Relaxed structures from a DFT study of B2H6 adsorbed on bare W(110)

They can include metastable forms and reference structures, such as a clean host or a free molecule. Learned potentials proposed many of the starting structures, and made any amorphous part.

A slab (B2H6W64), relaxed in r2SCAN+rVV10 with the first 32 atoms held:
72
Lattice="10.9511 0 0 -3.6504 10.3248 0 0 0 28" pbc="T T F"
W 0.913 1.291 5
W 3.65 1.291 5
W 6.388 1.291 5
W 9.126 1.291 5
W 0 3.872 5
W 2.738 3.872 5
W 5.476 3.872 5
W 8.213 3.872 5
W -0.913 6.453 5
W 1.825 6.453 5
W 4.563 6.453 5
W 7.301 6.453 5
W -1.825 9.034 5
W 0.913 9.034 5
W 3.65 9.034 5
W 6.388 9.034 5
W 0 0 7.235
W 2.738 0 7.235
W 5.476 0 7.235
W 8.213 0 7.235
W -0.913 2.581 7.235
W 1.825 2.581 7.235
W 4.563 2.581 7.235
W 7.301 2.581 7.235
W -1.825 5.162 7.235
W 0.913 5.162 7.235
W 3.65 5.162 7.235
W 6.388 5.162 7.235
W -2.738 7.744 7.235
W 0 7.744 7.235
W 2.738 7.744 7.235
W 5.476 7.744 7.235
W 0.907 1.292 9.479
W 3.646 1.275 9.458
W 6.377 1.295 9.486
W 9.123 1.291 9.48
W -0.003 3.875 9.475
W 2.743 3.857 9.475
W 5.47 3.886 9.475
W 8.216 3.868 9.475
W 1.836 6.449 9.486
W -0.91 6.453 9.48
W 4.567 6.468 9.458
W 7.307 6.451 9.479
W -1.826 9.031 9.483
W 0.917 9.03 9.478
W 3.646 9.038 9.478
W 6.389 9.037 9.483
W 2.744 -0.001 11.627
W 8.215 0.002 11.643
W 1.798 2.57 11.621
W 7.317 2.582 11.641
W 10.033 2.578 11.645
W -1.819 5.165 11.646
W 0.898 5.161 11.641
W 6.416 5.174 11.622
W -2.739 7.745 11.647
W -0.002 7.741 11.643
W 5.469 7.744 11.627
W 2.728 7.751 11.649
W -3.649 10.323 11.647
W 1.835 10.318 11.648
W 4.566 2.592 11.709
W 3.647 5.153 11.71
H 4.805 2.626 13.486
H 3.43 5.123 13.489
B 4.125 3.878 13.591
H 5.02 4.309 14.542
H 3.245 3.453 14.563
B 4.14 3.886 15.389
H 4.589 2.937 15.949
H 3.701 4.842 15.945

A slab (B2H6W64), relaxed in r2SCAN+rVV10 with the first 32 atoms held:
72
Lattice="10.9511 0 0 -3.6504 10.3248 0 0 0 28" pbc="T T F"
W 0.913 1.291 5
W 3.65 1.291 5
W 6.388 1.291 5
W 9.126 1.291 5
W 0 3.872 5
W 2.738 3.872 5
W 5.476 3.872 5
W 8.213 3.872 5
W -0.913 6.453 5
W 1.825 6.453 5
W 4.563 6.453 5
W 7.301 6.453 5
W -1.825 9.034 5
W 0.913 9.034 5
W 3.65 9.034 5
W 6.388 9.034 5
W 0 0 7.235
W 2.738 0 7.235
W 5.476 0 7.235
W 8.213 0 7.235
W -0.913 2.581 7.235
W 1.825 2.581 7.235
W 4.563 2.581 7.235
W 7.301 2.581 7.235
W -1.825 5.162 7.235
W 0.913 5.162 7.235
W 3.65 5.162 7.235
W 6.388 5.162 7.235
W -2.738 7.744 7.235
W 0 7.744 7.235
W 2.738 7.744 7.235
W 5.476 7.744 7.235
W 5.464 3.848 9.444
W 0.916 1.3 9.475
W 3.66 1.291 9.474
W 6.399 1.28 9.48
W 9.131 1.286 9.484
W -0.01 3.882 9.482
W 2.73 3.871 9.478
W 8.207 3.879 9.485
W 4.565 6.43 9.461
W -0.923 6.462 9.496
W 1.823 6.454 9.474
W 7.294 6.47 9.482
W 0.92 9.034 9.478
W 3.667 9.022 9.488
W 6.397 9.034 9.491
W -1.819 9.055 9.47
W -0.923 2.611 11.643
W 1.818 2.581 11.633
W 4.569 2.57 11.613
W 7.319 2.569 11.63
W 0.916 5.166 11.646
W 3.651 5.163 11.624
W 0.022 7.73 11.634
W 2.752 7.74 11.633
W -0.893 10.318 11.647
W 1.847 10.312 11.635
W 0.011 0.043 11.685
W 8.24 0.026 11.667
W -1.79 5.176 11.684
W 6.37 5.157 11.653
W 5.478 7.709 11.744
W -2.739 7.756 11.743
H -2.265 9.515 12.75
H 8.517 6.678 13.261
B 6.269 9.097 13.256
H 6.994 5.096 13.4
B 7.108 6.433 13.368
H 5.232 8.343 13.501
H 6.651 9.434 14.338
H 6.984 6.668 14.534

A slab (B2H6W64), relaxed in r2SCAN+rVV10 with the first 32 atoms held:
72
Lattice="10.9511 0 0 -3.6504 10.3248 0 0 0 28" pbc="T T F"
W 0.913 1.291 5
W 3.65 1.291 5
W 6.388 1.291 5
W 9.126 1.291 5
W 0 3.872 5
W 2.738 3.872 5
W 5.476 3.872 5
W 8.213 3.872 5
W -0.913 6.453 5
W 1.825 6.453 5
W 4.563 6.453 5
W 7.301 6.453 5
W -1.825 9.034 5
W 0.913 9.034 5
W 3.65 9.034 5
W 6.388 9.034 5
W 0 0 7.235
W 2.738 0 7.235
W 5.476 0 7.235
W 8.213 0 7.235
W -0.913 2.581 7.235
W 1.825 2.581 7.235
W 4.563 2.581 7.235
W 7.301 2.581 7.235
W -1.825 5.162 7.235
W 0.913 5.162 7.235
W 3.65 5.162 7.235
W 6.388 5.162 7.235
W -2.738 7.744 7.235
W 0 7.744 7.235
W 2.738 7.744 7.235
W 5.476 7.744 7.235
W 3.637 1.262 9.442
W 0.905 1.294 9.476
W 6.381 1.29 9.483
W 9.111 1.301 9.49
W 0.002 3.873 9.471
W 2.747 3.869 9.484
W 5.483 3.876 9.478
W 8.212 3.88 9.496
W -0.906 6.448 9.485
W 1.837 6.445 9.488
W 4.572 6.454 9.489
W 7.315 6.477 9.452
W -1.827 9.039 9.476
W 0.916 9.025 9.477
W 3.65 9.034 9.474
W 6.383 9.041 9.476
W 8.206 0.006 11.647
W -0.902 2.598 11.647
W 1.812 2.585 11.626
W 4.546 2.552 11.617
W -1.779 5.163 11.648
W 0.007 7.737 11.643
W 5.445 7.759 11.635
W 8.193 7.756 11.633
W -0.921 10.315 11.613
W 1.835 10.321 11.638
W 7.293 10.321 11.641
W 6.383 5.14 11.697
W 0.925 5.156 11.653
W 3.642 5.197 11.743
W 2.73 7.745 11.653
W 7.345 2.571 11.757
H 7.865 6.151 12.661
B 5.025 4.073 13.311
H 4.574 2.824 13.44
H 7.16 2.796 13.68
B 6.806 4.036 13.672
H 4.071 4.862 13.664
H 5.65 3.935 14.444
H 7.423 4.614 14.517

A slab (B2H6W64), relaxed in rev-vdW-DF2 with the first 32 atoms held:
72
Lattice="10.9873 0 0 -3.6624 10.3589 0 0 0 28.0924" pbc="T T F"
W 0.916 1.295 5.016
W 3.662 1.295 5.016
W 6.409 1.295 5.016
W 9.156 1.295 5.016
W 0 3.885 5.016
W 2.747 3.885 5.016
W 5.494 3.885 5.016
W 8.24 3.885 5.016
W -0.916 6.474 5.016
W 1.831 6.474 5.016
W 4.578 6.474 5.016
W 7.325 6.474 5.016
W -1.831 9.064 5.016
W 0.916 9.064 5.016
W 3.662 9.064 5.016
W 6.409 9.064 5.016
W 0 0 7.259
W 2.747 0 7.259
W 5.494 0 7.259
W 8.24 0 7.259
W -0.916 2.59 7.259
W 1.831 2.59 7.259
W 4.578 2.59 7.259
W 7.325 2.59 7.259
W -1.831 5.179 7.259
W 0.916 5.179 7.259
W 3.662 5.179 7.259
W 6.409 5.179 7.259
W -2.747 7.77 7.259
W 0 7.77 7.259
W 2.747 7.77 7.259
W 5.494 7.77 7.259
W 0.909 1.297 9.507
W 3.659 1.28 9.485
W 6.397 1.3 9.513
W 9.154 1.295 9.508
W -0.003 3.887 9.503
W 2.754 3.87 9.502
W 5.487 3.899 9.502
W 8.244 3.882 9.503
W -0.913 6.474 9.508
W 1.844 6.469 9.513
W 4.582 6.489 9.485
W 7.331 6.472 9.507
W -1.832 9.062 9.511
W 0.921 9.059 9.506
W 3.658 9.069 9.507
W 6.41 9.066 9.511
W 8.242 0.003 11.676
W 1.803 2.575 11.654
W 4.581 2.6 11.74
W 7.34 2.593 11.671
W 10.066 2.587 11.68
W -1.825 5.182 11.68
W 0.901 5.176 11.671
W 3.659 5.169 11.739
W 6.437 5.195 11.654
W -2.747 7.77 11.681
W -0.001 7.767 11.676
W 2.738 7.777 11.68
W 5.487 7.772 11.661
W -3.662 10.358 11.681
W -0.909 10.356 11.661
W 1.84 10.352 11.68
H 4.81 2.643 13.529
H 3.428 5.13 13.527
B 4.131 3.891 13.634
H 3.247 3.459 14.604
H 5.028 4.332 14.582
B 4.145 3.9 15.437
H 4.604 2.95 16
H 3.699 4.858 15.998

A slab (B2H6W64), relaxed in vdW-DF2 with the first 32 atoms held:
72
Lattice="11.2424 0 0 -3.7475 10.5994 0 0 0 28.7448" pbc="T T F"
W 0.937 1.325 5.133
W 3.747 1.325 5.133
W 6.558 1.325 5.133
W 9.369 1.325 5.133
W 0 3.975 5.133
W 2.811 3.975 5.133
W 5.622 3.975 5.133
W 8.431 3.975 5.133
W -0.937 6.625 5.133
W 1.873 6.625 5.133
W 4.684 6.625 5.133
W 7.495 6.625 5.133
W -1.874 9.274 5.133
W 0.937 9.274 5.133
W 3.747 9.274 5.133
W 6.558 9.274 5.133
W 0 0 7.428
W 2.811 0 7.428
W 5.622 0 7.428
W 8.431 0 7.428
W -0.937 2.65 7.428
W 1.873 2.65 7.428
W 4.684 2.65 7.428
W 7.495 2.65 7.428
W -1.874 5.299 7.428
W 0.937 5.299 7.428
W 3.747 5.299 7.428
W 6.558 5.299 7.428
W -2.811 7.95 7.428
W 0 7.95 7.428
W 2.811 7.95 7.428
W 5.622 7.95 7.428
W 0.938 1.326 9.734
W 3.748 1.312 9.716
W 6.551 1.327 9.736
W 9.37 1.324 9.726
W 0 3.977 9.725
W 2.818 3.965 9.736
W 5.616 3.979 9.739
W 8.429 3.98 9.734
W -0.934 6.623 9.73
W 1.877 6.622 9.728
W 4.695 6.623 9.734
W 7.506 6.627 9.719
W -1.874 9.273 9.737
W 0.939 9.272 9.729
W 3.745 9.274 9.725
W 6.557 9.274 9.734
W 2.817 0.003 11.944
W 5.624 0.001 11.95
W -0.932 2.649 11.949
W 1.863 2.646 11.932
W 7.549 2.613 11.936
W -1.873 5.297 11.947
W 0.926 5.299 11.949
W 0.003 7.949 11.947
W 8.432 7.943 11.944
W 2.807 7.963 11.95
W 5.621 7.963 11.934
W 4.687 10.595 11.949
W 4.708 2.638 11.996
W 3.686 5.348 11.987
W 6.573 5.286 11.987
W -3.74 10.594 11.953
B 5.043 4.368 13.61
H 4.9 3.187 13.994
H 6.101 4.88 14.039
H 4.056 5.068 13.967
H 7.409 3.292 15.482
H 7.799 5.297 15.679
B 7.091 4.366 15.877
H 6.123 4.488 16.547

A slab (B2H6W64), relaxed in RPBE with the first 32 atoms held:
72
Lattice="11.0749 0 0 -3.6916 10.4415 0 0 0 28.3164" pbc="T T F"
W 0.923 1.306 5.057
W 3.691 1.306 5.057
W 6.46 1.306 5.057
W 9.229 1.306 5.057
W 0 3.916 5.057
W 2.769 3.916 5.057
W 5.538 3.916 5.057
W 8.306 3.916 5.057
W -0.923 6.526 5.057
W 1.846 6.526 5.057
W 4.615 6.526 5.057
W 7.383 6.526 5.057
W -1.846 9.136 5.057
W 0.923 9.136 5.057
W 3.691 9.136 5.057
W 6.46 9.136 5.057
W 0 0 7.317
W 2.769 0 7.317
W 5.538 0 7.317
W 8.306 0 7.317
W -0.923 2.61 7.317
W 1.846 2.61 7.317
W 4.615 2.61 7.317
W 7.384 2.61 7.317
W -1.846 5.22 7.317
W 0.923 5.22 7.317
W 3.691 5.22 7.317
W 6.46 5.22 7.317
W -2.769 7.831 7.317
W 0 7.831 7.317
W 2.769 7.831 7.317
W 5.538 7.831 7.317
W 0.916 1.306 9.584
W 3.687 1.29 9.565
W 6.447 1.311 9.594
W 9.226 1.305 9.586
W -0.003 3.918 9.581
W 2.776 3.9 9.583
W 5.53 3.931 9.583
W 8.309 3.912 9.581
W -0.92 6.525 9.586
W 1.859 6.52 9.594
W 4.619 6.54 9.565
W 7.39 6.524 9.585
W -1.847 9.134 9.589
W 0.928 9.132 9.585
W 3.687 9.141 9.585
W 6.461 9.139 9.589
W 1.816 2.595 11.746
W 6.489 5.235 11.747
W 8.308 0.002 11.768
W 4.615 2.624 11.843
W 7.398 2.613 11.764
W 10.145 2.608 11.77
W -1.84 5.223 11.77
W 0.908 5.218 11.764
W 3.69 5.207 11.844
W -2.769 7.832 11.771
W -0.002 7.828 11.767
W 2.76 7.838 11.773
W 5.53 7.833 11.752
W -3.692 10.44 11.771
W -0.916 10.439 11.751
W 1.854 10.434 11.773
H 4.829 2.665 13.642
H 3.47 5.165 13.641
B 4.149 3.915 13.748
H 3.252 3.485 14.721
H 5.041 4.343 14.727
B 4.144 3.913 15.568
H 4.587 2.954 16.134
H 3.697 4.87 16.134

A slab (W64), relaxed in RPBE with the first 32 atoms held:
64
Lattice="11.0749 0 0 -3.6916 10.4415 0 0 0 28.3164" pbc="T T F"
W 0.923 1.306 5.057
W 3.691 1.306 5.057
W 6.46 1.306 5.057
W 9.229 1.306 5.057
W 0 3.916 5.057
W 2.769 3.916 5.057
W 5.538 3.916 5.057
W 8.306 3.916 5.057
W -0.923 6.526 5.057
W 1.846 6.526 5.057
W 4.615 6.526 5.057
W 7.383 6.526 5.057
W -1.846 9.136 5.057
W 0.923 9.136 5.057
W 3.691 9.136 5.057
W 6.46 9.136 5.057
W 0 0 7.317
W 2.769 0 7.317
W 5.538 0 7.317
W 8.306 0 7.317
W -0.923 2.61 7.317
W 1.846 2.61 7.317
W 4.615 2.61 7.317
W 7.384 2.61 7.317
W -1.846 5.22 7.317
W 0.923 5.22 7.317
W 3.691 5.22 7.317
W 6.46 5.22 7.317
W -2.769 7.831 7.317
W 0 7.831 7.317
W 2.769 7.831 7.317
W 5.538 7.831 7.317
W 0.923 1.305 9.584
W 3.692 1.305 9.584
W 6.46 1.305 9.584
W 9.229 1.305 9.584
W 0 3.916 9.584
W 2.769 3.915 9.584
W 5.538 3.915 9.584
W 8.306 3.916 9.584
W -0.923 6.526 9.584
W 1.846 6.526 9.584
W 4.615 6.526 9.584
W 7.383 6.526 9.584
W -1.846 9.136 9.584
W 0.923 9.136 9.584
W 3.692 9.136 9.584
W 6.461 9.136 9.584
W 0 0 11.766
W 2.769 0 11.766
W 5.538 0 11.766
W 8.307 0 11.766
W -0.923 2.61 11.766
W 1.846 2.61 11.766
W 4.615 2.611 11.766
W 7.383 2.61 11.766
W -1.846 5.221 11.766
W 0.923 5.221 11.766
W 3.692 5.221 11.766
W 6.46 5.221 11.766
W -2.769 7.831 11.766
W 0 7.831 11.766
W 2.769 7.831 11.766
W 5.538 7.831 11.766

A slab (B2H6W64), relaxed in rev-vdW-DF2 with the first 32 atoms held:
72
Lattice="10.9873 0 0 -3.6624 10.3589 0 0 0 28.0924" pbc="T T F"
W 0.916 1.295 5.016
W 3.662 1.295 5.016
W 6.409 1.295 5.016
W 9.156 1.295 5.016
W 0 3.885 5.016
W 2.747 3.885 5.016
W 5.494 3.885 5.016
W 8.24 3.885 5.016
W -0.916 6.474 5.016
W 1.831 6.474 5.016
W 4.578 6.474 5.016
W 7.325 6.474 5.016
W -1.831 9.064 5.016
W 0.916 9.064 5.016
W 3.662 9.064 5.016
W 6.409 9.064 5.016
W 0 0 7.259
W 2.747 0 7.259
W 5.494 0 7.259
W 8.24 0 7.259
W -0.916 2.59 7.259
W 1.831 2.59 7.259
W 4.578 2.59 7.259
W 7.325 2.59 7.259
W -1.831 5.179 7.259
W 0.916 5.179 7.259
W 3.662 5.179 7.259
W 6.409 5.179 7.259
W -2.747 7.77 7.259
W 0 7.77 7.259
W 2.747 7.77 7.259
W 5.494 7.77 7.259
W 0.921 1.307 9.498
W 3.673 1.295 9.501
W 6.421 1.285 9.507
W 9.163 1.29 9.51
W -0.007 3.893 9.508
W 2.742 3.885 9.507
W 5.485 3.863 9.475
W 8.233 3.892 9.512
W 4.581 6.449 9.489
W -0.928 6.487 9.522
W 1.828 6.475 9.502
W 7.314 6.492 9.51
W -1.824 9.086 9.494
W 0.921 9.063 9.506
W 3.676 9.052 9.515
W 6.42 9.062 9.518
W 0.011 0.046 11.706
W 8.26 0.031 11.695
W -0.918 2.603 11.676
W 1.826 2.586 11.664
W 4.587 2.579 11.65
W 7.34 2.578 11.662
W -1.786 5.164 11.681
W 0.922 5.179 11.68
W 3.665 5.178 11.658
W 6.406 5.19 11.703
W 0.008 7.752 11.669
W 2.752 7.762 11.663
W -0.893 10.348 11.679
W 1.85 10.346 11.67
W 5.482 7.736 11.767
W 8.225 7.76 11.796
H -2.284 9.546 12.786
B 6.263 9.16 13.274
H 6.993 5.218 13.476
B 6.989 6.568 13.466
H 8.273 6.991 13.518
H 5.142 8.496 13.472
H 6.636 9.461 14.377
H 6.678 6.77 14.612

A slab (B2H6W64), relaxed in vdW-DF2 with the first 32 atoms held:
72
Lattice="11.2424 0 0 -3.7475 10.5994 0 0 0 28.7448" pbc="T T F"
W 0.937 1.325 5.133
W 3.747 1.325 5.133
W 6.558 1.325 5.133
W 9.369 1.325 5.133
W 0 3.975 5.133
W 2.811 3.975 5.133
W 5.622 3.975 5.133
W 8.431 3.975 5.133
W -0.937 6.625 5.133
W 1.873 6.625 5.133
W 4.684 6.625 5.133
W 7.495 6.625 5.133
W -1.874 9.274 5.133
W 0.937 9.274 5.133
W 3.747 9.274 5.133
W 6.558 9.274 5.133
W 0 0 7.428
W 2.811 0 7.428
W 5.622 0 7.428
W 8.431 0 7.428
W -0.937 2.65 7.428
W 1.873 2.65 7.428
W 4.684 2.65 7.428
W 7.495 2.65 7.428
W -1.874 5.299 7.428
W 0.937 5.299 7.428
W 3.747 5.299 7.428
W 6.558 5.299 7.428
W -2.811 7.95 7.428
W 0 7.95 7.428
W 2.811 7.95 7.428
W 5.622 7.95 7.428
W 0.946 1.335 9.724
W 3.759 1.321 9.729
W 6.567 1.315 9.728
W 9.377 1.315 9.73
W -0.008 3.984 9.722
W 2.805 3.976 9.733
W 5.611 3.955 9.7
W 8.421 3.982 9.729
W -0.95 6.642 9.74
W 1.871 6.625 9.726
W 4.691 6.598 9.721
W 7.48 6.641 9.742
W -1.871 9.299 9.729
W 0.936 9.278 9.731
W 3.759 9.26 9.74
W 6.564 9.266 9.748
W 4.7 2.644 11.925
W 7.507 2.644 11.927
W -0.938 2.672 11.938
W 1.877 2.684 11.93
W -1.818 5.27 11.935
W 0.938 5.306 11.949
W 3.76 5.311 11.936
W -0.025 7.946 11.941
W 2.813 7.948 11.929
W 1.878 10.593 11.942
W 8.447 0.047 11.958
W 0.016 0.053 12.004
W 6.545 5.312 11.997
W -0.94 10.568 11.977
W 5.622 7.939 12.067
W 8.414 7.901 12.053
H 1.473 0.293 13.275
B 6.383 9.451 13.593
H 7.152 5.4 13.802
B 7.155 6.707 13.813
H 5.404 8.684 13.848
H 8.375 7.166 13.853
H 6.809 9.791 14.65
H 6.739 6.958 14.899

A slab (B2H6W64), relaxed in RPBE with the first 32 atoms held:
72
Lattice="11.0749 0 0 -3.6916 10.4415 0 0 0 28.3164" pbc="T T F"
W 0.923 1.306 5.057
W 3.691 1.306 5.057
W 6.46 1.306 5.057
W 9.229 1.306 5.057
W 0 3.916 5.057
W 2.769 3.916 5.057
W 5.538 3.916 5.057
W 8.306 3.916 5.057
W -0.923 6.526 5.057
W 1.846 6.526 5.057
W 4.615 6.526 5.057
W 7.383 6.526 5.057
W -1.846 9.136 5.057
W 0.923 9.136 5.057
W 3.691 9.136 5.057
W 6.46 9.136 5.057
W 0 0 7.317
W 2.769 0 7.317
W 5.538 0 7.317
W 8.306 0 7.317
W -0.923 2.61 7.317
W 1.846 2.61 7.317
W 4.615 2.61 7.317
W 7.384 2.61 7.317
W -1.846 5.22 7.317
W 0.923 5.22 7.317
W 3.691 5.22 7.317
W 6.46 5.22 7.317
W -2.769 7.831 7.317
W 0 7.831 7.317
W 2.769 7.831 7.317
W 5.538 7.831 7.317
W 0.928 1.317 9.577
W 3.702 1.305 9.579
W 6.472 1.294 9.585
W 9.236 1.3 9.589
W -0.007 3.924 9.585
W 2.763 3.915 9.585
W 5.529 3.893 9.554
W 8.299 3.923 9.591
W -0.937 6.54 9.602
W 1.842 6.527 9.58
W 4.618 6.5 9.568
W 7.372 6.545 9.59
W 0.928 9.135 9.585
W 3.707 9.123 9.594
W 6.472 9.134 9.598
W -1.839 9.159 9.573
W 4.625 2.6 11.741
W 3.695 5.22 11.749
W 0.012 0.045 11.805
W 8.328 0.031 11.791
W -0.926 2.626 11.767
W 1.841 2.608 11.754
W 7.4 2.598 11.754
W -1.802 5.208 11.776
W 0.927 5.221 11.77
W 6.458 5.233 11.8
W 0.006 7.814 11.762
W 2.775 7.825 11.756
W -0.902 10.43 11.77
W 1.865 10.428 11.759
W 5.529 7.797 11.868
W 8.287 7.825 11.899
H -2.303 9.629 12.881
B 6.323 9.223 13.384
H 7.045 5.254 13.574
B 7.057 6.61 13.568
H 8.351 7.038 13.612
H 5.199 8.55 13.579
H 6.677 9.526 14.493
H 6.771 6.799 14.725
